Relaxed structures: amorphous Si38Ca37B25 oxide

A learned potential made each cell by melting and quenching, and DFT then relaxed it at 0 K.

A cell of the glass, with its volume free (B10Ca15O60Si15), relaxed in r2SCAN+rVV10:
100
Lattice="11.0334 0 0 0 11.0334 0 0 0 11.0334" pbc="T T T"
Ca 2.242 10.356 0.15
O 7.697 2.836 0.185
B 0.36 4.268 0.182
B 0.196 1.698 0.277
Ca 5.123 7.187 0.336
O 9.749 1.831 0.395
O 0.763 3.005 0.549
O 0.884 8.502 0.57
O 8.462 10.187 0.667
O 5.231 3.506 0.774
Ca 8.799 5.744 0.946
O 0.662 5.308 0.971
O 3.956 9.261 1.056
Si 5.345 10.024 1.135
O 0.729 0.794 1.381
O 6.577 5.625 1.368
O 6.43 8.815 1.393
O 3.978 5.736 1.697
Ca 2.041 6.983 1.706
Si 8.041 9.091 1.748
Ca 8.063 1.055 1.809
Si 5.281 4.798 1.85
O 8.756 7.725 2.097
O 5.525 0.147 2.289
Si 0.541 0.953 2.977
Ca 0.537 4.338 3.022
O 9.291 4.767 3.028
O 8.016 10.053 3.103
O 9.954 1.228 3.199
O 5.44 4.183 3.367
O 0.757 6.461 3.544
O 1.47 2.131 3.638
O 0.912 10.64 3.777
Si 5.051 0.248 3.864
O 2.313 8.474 3.911
O 3.495 10.921 3.946
B 8.555 4.251 4.013
O 8.289 2.873 4.142
Ca 9.296 7.083 4.192
O 5.458 1.741 4.26
Si 2.274 9.996 4.485
Si 5.08 3.271 4.648
Si 9.213 1.627 4.658
Si 1.188 7.474 4.729
Si 7.538 10.005 4.663
O 5.923 10.201 4.691
O 3.505 3.329 5.018
O 8.069 5.107 5.015
O 10.883 8.309 5.092
O 8.235 0.397 5.151
Si 1.906 2.769 5.155
O 1.079 4.129 5.182
O 7.958 8.665 5.383
O 10.399 1.667 5.665
O 5.993 3.724 5.938
O 1.903 6.953 6.05
Ca 10.706 10.299 5.977
O 2.043 10.043 6.06
Si 7.427 4.45 6.411
O 1.863 1.956 6.517
Ca 2.45 5.015 6.836
O 5.034 0.755 7.016
O 8.394 3.321 6.971
Ca 6.624 8.066 7.243
B 5.508 10.555 7.391
O 7.152 5.659 7.461
O 4.202 6.322 7.522
O 4.714 9.441 7.479
Ca 2.778 8.303 7.643
Ca 2.987 0.501 7.707
Ca 6.881 1.794 7.666
Ca 10.533 2.46 7.72
O 6.855 10.46 7.745
O 10.35 0.047 7.99
O 0.839 4.318 8.255
O 10.367 6.159 8.406
O 8.563 8.229 8.434
B 4.489 6.653 8.789
B 10.957 5.012 8.917
O 1.687 10.017 8.886
B 6.868 5.595 8.954
O 5.87 6.641 9.239
Si 9.214 7.008 9.198
Si 0.284 10.724 9.198
O 8.634 1.738 9.274
O 6.383 4.274 9.336
Ca 8.36 10.304 9.384
O 8.074 5.945 9.721
O 3.61 7.211 9.662
O 5.688 1.911 9.754
O 3.708 0.596 9.997
O 0.604 1.081 10.043
O 10.49 9.678 10.136
B 4.99 0.772 10.194
O 10.475 4.481 10.155
B 8.766 2.178 10.513
Si 6.216 3.24 10.553
O 9.948 7.451 10.622
B 10.83 8.519 10.849
O 5.829 10.863 10.838

A cell of the glass, with its volume free (B10Ca15O60Si15), relaxed in r2SCAN+rVV10:
100
Lattice="10.9182 0 0 0 10.9182 0 0 0 10.9182" pbc="T T T"
O 9.397 5.717 0.17
Si 8.16 6.835 0.211
O 2.684 8.693 0.327
Si 3.492 4.325 0.724
O 8.777 8.222 0.686
O 10.376 3.723 1.009
O 2.422 5.468 0.974
O 3.937 0.529 1.103
B 10.021 5.069 1.236
Si 6.597 4.623 1.29
O 7.071 6.209 1.345
Si 4.879 10.106 1.299
O 4.961 4.651 1.354
O 2.969 2.943 1.484
O 6.379 10.438 1.612
Si 2.44 8.822 1.947
Si 3.733 1.71 2.228
Ca 0.42 1.948 2.188
O 1.626 10.259 2.241
Ca 7.143 1.521 2.279
O 10.297 5.626 2.418
O 4.037 9.131 2.358
O 7.326 3.814 2.451
O 1.491 7.701 2.51
Ca 9.959 7.916 2.638
O 9.333 1.314 3.06
O 5.036 1.981 3.067
Ca 2.019 5.636 3.238
O 7.964 8.737 3.205
O 2.547 1.184 3.293
B 2.174 10.775 3.416
Ca 6.25 7.176 3.622
B 9.065 0.33 3.924
O 0.238 3.218 4.038
Ca 9.012 4.09 4.037
B 7.296 9.53 4.037
O 7.713 0.01 4.173
O 3.993 6.687 4.268
O 8.279 6.212 4.414
O 2.343 9.995 4.488
O 10.047 10.415 4.475
O 2.74 3.808 4.556
O 6.324 9.104 4.871
Si 1.392 3.176 5.139
O 9.982 8.122 5.069
Ca 4.249 2.259 5.294
B 9.726 9.437 5.39
Si 9.057 6.839 5.628
O 1.79 6.452 5.724
Si 3.4 6.9 5.727
O 1.766 1.698 5.814
O 4.33 0.079 6.033
Si 3.105 10.001 5.964
O 6.189 2.302 6.195
O 8.348 4.008 6.254
O 3.459 8.441 6.31
Ca 6.588 10.884 6.33
O 10.189 5.978 6.406
O 0.919 4.039 6.462
O 9.075 9.705 6.553
O 8.486 1.317 6.716
Si 7.631 2.676 6.763
Si 0.82 5.651 6.773
O 8.032 7.316 6.834
B 1.354 0.886 6.875
O 4.176 6.02 6.866
O 1.9 10.52 6.984
B 4.828 4.925 7.477
O 4.112 3.704 7.599
Si 8.444 8.682 7.687
O 0.518 1.302 7.83
O 6.018 5.152 7.998
O 1.142 5.716 8.322
Ca 5.716 7.382 8.338
O 7.122 9.377 8.266
Ca 8.384 5.125 8.426
O 7.613 2.921 8.474
Ca 1.265 3.364 8.628
O 9.642 8.164 8.636
Ca 9.425 1.353 8.727
O 2.906 1.752 8.9
Si 4.061 2.823 9.013
B 10.37 9.121 9.381
O 10.082 3.556 9.499
O 3.821 7.544 9.535
O 5.405 2.166 9.601
Ca 1.456 0.12 9.656
O 7.431 6.85 9.711
O 0.726 8.87 9.685
O 9.751 10.305 9.665
Si 6.934 2.593 9.913
O 3.548 4.014 10.044
Ca 1.652 6.868 10.12
B 3.849 8.467 10.472
Ca 7.647 9.937 10.623
O 7.709 1.409 10.661
O 0.327 1.899 10.744
B 10.511 3.059 10.679
O 6.98 3.996 10.742
O 4.935 9.288 10.767

A cell of the glass, with its volume free (B10Ca14O59Si15), relaxed in r2SCAN+rVV10:
98
Lattice="10.9355 0 0 0 10.9355 0 0 0 10.9355" pbc="T T T"
O 6.609 1.576 0.107
O 10.692 2.955 0.223
Ca 3.687 6.258 0.32
B 2.581 8.795 0.622
O 9.441 8.212 0.68
B 9.654 2.234 0.781
Si 0.637 4.238 0.839
Ca 4.927 10.809 0.838
O 1.512 8.03 0.935
Si 3.18 2.761 1.001
O 4.51 3.709 1.164
O 3.762 8.57 1.278
O 3.327 1.34 1.656
O 1.875 3.509 1.674
O 10.615 4.985 1.922
O 9.243 2.412 2.049
Ca 5.975 7.962 1.954
O 7.011 3.8 2.076
O 5.19 5.915 2.243
Si 9.359 8.401 2.25
Si 5.517 4.382 2.295
O 9.746 9.976 2.716
Si 7.926 2.755 2.973
O 10.521 7.466 3.012
O 7.94 8.229 2.964
O 5.442 10.08 2.992
Ca 1.981 8.356 3.126
Si 10.827 5.896 3.235
O 7.112 1.526 3.551
Ca 1.96 1.555 3.57
O 1.48 5.859 3.621
B 10.512 10.586 3.68
O 0.902 10.399 3.82
O 5.124 3.955 3.876
Ca 7.518 10.228 4.068
O 8.461 3.599 4.251
Si 4.56 10.317 4.364
O 9.796 0.536 4.521
O 3.779 0.837 4.539
O 10.037 5.364 4.523
O 3.43 9.19 4.545
O 3.728 6.137 4.627
Si 5.027 5.242 4.913
B 8.992 4.604 4.964
O 6.382 6.118 5.047
Si 2.203 5.922 5.099
Ca 5.577 2.008 5.198
O 1.152 2.673 5.221
O 5.728 10.485 5.532
O 1.601 7.29 5.742
Ca 1.828 9.936 6.045
O 1.989 4.724 6.12
Si 9.714 0.428 6.162
O 8.441 4.936 6.178
B 1.333 3.407 6.302
O 8.102 7.595 6.32
O 8.742 10.033 6.288
O 4.851 4.505 6.369
Si 7.401 6.166 6.351
O 10.649 8.385 6.354
B 0.564 7.352 6.726
O 0.142 0.29 6.943
O 8.851 1.663 6.857
Si 9.155 8.613 7.036
O 4.087 6.82 7.346
O 6.146 1.962 7.367
O 1.064 3.199 7.624
O 3.192 9.365 7.64
Si 4.982 5.512 7.706
O 6.566 5.899 7.72
O 0.509 6.653 7.834
Ca 5.318 10.531 7.789
Si 7.589 1.526 7.917
Si 3.693 8.056 8.402
Ca 1.991 5.11 8.528
O 7.525 0.086 8.599
O 9.202 8.477 8.6
Ca 10.815 1.699 8.711
O 4.379 4.78 8.984
O 5.158 8.593 9.007
O 7.877 2.552 9.22
O 4.235 0.925 9.384
O 1.809 0.842 9.533
Ca 5.428 2.887 9.517
O 2.752 7.346 9.489
B 3.046 1.419 9.697
Ca 0.161 7.687 10.019
O 0.206 10.107 9.956
B 1.453 10.513 10.092
B 5.814 8.248 10.223
Ca 8.614 9.812 10.242
O 3.006 2.712 10.304
B 7.741 1.764 10.413
O 1.212 5.197 10.659
O 5.691 7.017 10.721
O 2.53 9.955 10.767
O 9.038 1.321 10.86
O 6.435 9.278 10.904

A cell of the glass, with its volume free (B10Ca15O60Si15), relaxed in r2SCAN+rVV10:
100
Lattice="10.9821 0 0 0 10.9821 0 0 0 10.9821" pbc="T T T"
O 5.809 1.097 0.292
Ca 4.54 2.964 0.331
O 4.45 9.702 0.462
Si 2.857 9.608 0.599
O 8.789 3.885 0.8
O 6.419 4.157 0.774
Si 8.29 7.971 0.802
B 2.496 6.863 0.904
O 9.627 7.096 1.06
O 6.947 7.197 1.119
O 3.781 6.215 1.304
O 2.344 8.261 1.322
O 8.7 1.12 1.446
B 7.574 4.061 1.446
O 2.336 10.894 1.428
O 10.694 10.289 1.476
O 1.516 6.007 1.698
O 8.209 9.355 1.691
O 3.024 3.606 1.874
Si 9.123 10.681 1.993
Si 2.86 5.154 2.175
Si 0.942 0.078 2.277
O 0.661 1.591 2.606
Ca 9.71 2.721 2.706
O 7.659 3.957 2.867
Ca 10.367 6.361 3.269
Ca 6.719 8.073 3.325
O 5.748 10.23 3.506
O 1.306 10.23 3.639
O 9.126 10.744 3.615
Ca 2.3 2.667 3.81
O 3.121 5.379 3.757
O 0.34 4.085 3.904
O 10.286 8.56 3.93
O 4.622 7.662 3.986
O 5.68 5.272 4.127
O 8.168 6.248 4.057
B 6.173 0.219 4.204
Si 7.274 4.9 4.172
Ca 3.534 9.582 4.251
Si 4.368 6.175 4.469
B 9.328 9.659 4.524
O 3.392 0.98 4.715
Si 0.507 9.337 4.755
O 6.555 1.175 4.917
O 8.118 9.034 4.997
O 7.613 4.108 5.53
Si 0.488 4.363 5.494
O 1.629 8.559 5.538
O 10.319 10.161 5.588
O 10.865 5.808 5.807
B 3.8 0.617 5.941
O 2.091 4.155 5.971
O 3.901 6.156 6.025
O 4.274 10.351 6.219
O 10.7 3.156 6.288
Si 8.029 8.579 6.588
Ca 6.892 2.393 6.757
Ca 8.689 5.684 6.759
O 6.806 7.462 6.812
Si 3.189 4.994 6.888
O 3.703 1.521 7.043
O 9.372 7.882 7.073
Ca 0.55 7.455 7.213
O 4.392 4.052 7.401
O 7.605 9.893 7.408
O 8.949 1.838 7.787
Si 10.113 2.942 7.803
Ca 5.422 9.364 7.78
Ca 9.692 10.713 7.809
O 2.253 5.763 8.005
B 6.468 6.896 8.155
O 1.994 10.923 8.158
O 9.55 4.304 8.385
Si 3.234 0.951 8.463
O 0.437 2.361 8.691
B 4.977 3.814 8.687
O 7.334 6.027 8.721
O 5.342 7.36 8.716
O 0.348 9.31 8.673
O 5.973 2.884 8.793
B 1.471 9.965 8.967
O 4.413 0.103 9.225
B 1.506 2.889 9.355
O 0.111 6.403 9.367
O 2.686 2.131 9.476
Si 1.556 5.693 9.496
O 4.421 4.483 9.721
O 1.481 4.126 9.942
O 8.667 10.901 9.859
O 6.524 9.812 9.965
B 7.933 9.814 9.965
Ca 9.085 5.5 10.146
O 8.531 8.546 10.241
O 2.098 9.639 10.16
Ca 7.801 2.001 10.444
O 2.335 6.741 10.463
Si 5.351 10.754 10.574
Ca 5.494 6.171 10.684
Ca 0.118 8.267 10.737

A cell of the glass, with its volume free (B10Ca15O62Si16), relaxed in r2SCAN+rVV10:
103
Lattice="11.0879 0 0 0 11.0879 0 0 0 11.0879" pbc="T T T"
O 6.538 5.35 0.441
B 1.229 7.56 0.399
Si 7.823 8.649 0.523
O 0.231 3.322 0.691
Si 5.538 6.589 0.671
B 2.271 9.649 0.738
O 0.385 6.578 0.799
O 2.158 1.478 0.976
O 1.194 8.793 1.018
O 6.448 7.904 1.157
O 4.537 2.988 1.285
Ca 8.732 5.727 1.279
Si 0.767 2.091 1.624
O 3.234 9.732 1.686
O 4.41 6.463 1.782
O 10.796 0.952 1.879
Ca 6.617 3.435 1.878
O 8.529 9.197 1.951
B 0.209 6.262 2.181
O 1.166 5.413 2.695
O 10.207 6.657 2.823
Ca 4.945 8.473 2.922
Ca 0.054 10.116 2.864
O 1.419 2.824 2.983
B 3.221 10.456 2.961
O 8.227 4.369 3.143
Ca 3.882 1.878 3.231
O 4.46 10.682 3.401
O 7.65 0.001 3.48
Si 8.093 9.564 3.461
O 2.065 10.887 3.494
O 6.174 2.169 3.691
Ca 3.579 5.618 3.709
B 9.091 3.578 3.805
Si 0.875 4.161 3.768
O 10.392 3.96 4.056
O 6.974 8.553 4.069
O 3.317 7.759 4.229
Si 7.37 1.359 4.322
O 8.73 2.317 4.3
O 5.885 6.49 4.428
O 9.406 9.318 4.387
O 0.8 8.533 4.583
B 6.838 7.327 4.773
O 4.472 3.954 4.85
O 1.716 4.607 5.025
Ca 10.201 7.147 5.073
O 10.495 0.162 5.238
Si 2.202 8.225 5.229
O 3.205 1.729 5.428
B 10.037 10.031 5.475
Ca 6.536 4.571 5.65
Ca 1.614 0.367 5.823
O 7.8 7.004 5.762
O 7.342 0.92 5.899
Si 4.048 2.918 6.011
O 8.709 4.221 6.429
O 2.755 9.382 6.389
Ca 9.435 1.954 6.622
O 2.179 7.229 6.646
O 10.179 9.266 6.599
O 5.475 2.448 6.666
O 10.422 5.872 6.928
B 9.194 5.309 7.02
O 0.579 2.336 7.204
B 7.552 7.098 7.209
Si 6.56 1.416 7.302
O 3.365 3.664 7.326
Ca 1.246 4.644 7.267
B 2.796 8.306 7.28
O 6.768 7.981 7.721
O 5.662 5.011 7.783
O 8.293 6.097 7.891
O 7.63 2.321 8.119
Si 10.354 9.971 8.135
O 0.605 11.013 8.105
O 6.05 0.242 8.225
O 9.177 11.047 8.21
Si 4.312 4.456 8.404
O 3.467 8.269 8.467
Si 0.613 1.51 8.581
O 3.237 5.621 8.868
Ca 5.791 9.357 9.032
O 10.636 8.769 9.111
O 2.009 1.63 9.412
Ca 7.2 4.225 9.388
O 0.329 4.641 9.363
Ca 10.13 6.693 9.38
O 10.509 2.102 9.584
Si 3.411 7.045 9.586
O 4.658 3.555 9.707
Ca 7.993 0.786 9.862
Si 10.627 3.633 10.318
O 4.838 7.175 10.34
O 2.137 7.349 10.5
O 4.281 1.056 10.564
O 9.164 4.287 10.617
Si 2.684 0.875 10.661
O 7.339 9.838 10.669
O 2.302 10.365 10.675
O 6.625 2.371 10.918
Si 5.006 2.49 10.917
O 8.714 7.476 11.009

A cell of the glass, with its volume free (B10Ca15O60Si15), relaxed in r2SCAN+rVV10:
100
Lattice="10.92 0 0 0 10.92 0 0 0 10.92" pbc="T T T"
O 0.409 0.498 0.356
Si 2.006 0.357 0.477
O 1.013 8.338 0.644
O 7.17 2.091 0.75
O 9.086 7.64 0.745
B 2.489 5.253 0.826
B 9.601 6.307 0.8
Si 6.738 3.607 1.023
Ca 9.317 1.441 1.221
O 1.649 4.283 1.189
O 8.426 10.224 1.342
O 2.845 6.356 1.518
O 5.189 3.628 1.635
O 6.975 7.271 1.718
B 8.189 7.765 1.829
O 4.931 0.149 1.931
O 2.348 0.023 2.093
O 9.72 5.943 2.144
Ca 5.002 6.129 2.137
O 10.164 3.328 2.151
O 7.632 4.305 2.22
Ca 6.136 9.344 2.488
B 4.217 3.497 2.648
B 8.889 9.859 2.552
O 3.471 2.32 2.747
Si 9.181 4.462 2.69
Si 3.678 0.704 2.754
Ca 1.84 7.922 2.777
O 8.543 8.541 2.955
Ca 1.507 3.914 3.369
O 3.846 4.53 3.386
O 9.556 10.705 3.381
O 4.615 8 3.53
O 0.208 8.96 3.855
B 10.856 10.283 3.989
O 0.958 6.087 4.118
O 9.231 4.837 4.285
O 6.471 10.442 4.343
O 3.857 0.369 4.364
O 0.592 0.341 4.576
Ca 9.75 7.206 4.585
O 8.597 2.396 4.776
Si 4.288 7.957 5.097
O 2.697 7.666 5.234
Si 5.176 10.747 5.205
Si 8.924 3.738 5.502
Si 1.627 6.463 5.526
Ca 8.247 0.413 5.579
O 4.497 9.395 5.882
O 5.112 6.844 5.958
O 1.73 2.962 6.101
O 2.381 5.244 6.209
O 8.279 6.794 6.216
Ca 1.854 0.501 6.28
O 5.636 0.863 6.379
B 2.792 3.94 6.461
O 10.231 3.901 6.489
O 7.756 4.419 6.462
O 0.453 7.146 6.46
O 9.786 9.364 6.54
B 7.678 5.782 6.754
O 3.873 3.562 7.056
Si 0.504 3.109 7.228
O 7.416 9.721 7.194
Si 0.145 8.557 7.251
O 1.459 9.427 7.441
O 8.273 1.721 7.529
Si 5.406 6.806 7.549
O 10.919 1.565 7.565
O 3.509 0.655 7.888
Si 5.1 0.913 7.923
O 6.746 5.921 7.881
Si 8.829 9.328 8.025
O 5.573 8.303 8.138
B 6.571 9.367 8.333
O 4.154 6.237 8.395
Ca 3.464 9.391 8.416
Si 9.507 1.366 8.477
O 1.108 3.715 8.57
O 10.115 8.278 8.598
Ca 7.287 3.424 8.654
O 5.739 10.529 8.807
O 9.442 10.69 8.842
O 5.457 2.155 8.887
Ca 3.272 3.076 9.167
O 7.662 8.843 9.228
O 9.475 2.298 9.794
O 2.631 7.687 9.858
Si 3.793 6.523 9.974
Ca 7.239 6.726 10.238
O 3.114 5.103 10.45
Ca 0.074 3.793 10.585
O 6.756 4.518 10.623
O 9.637 5.566 10.647
O 2.53 9.883 10.566
B 2.021 8.587 10.743
Ca 10.151 9.467 10.696
O 3.013 1.476 10.832
O 5.055 6.996 10.811
Ca 5.399 0.968 10.873
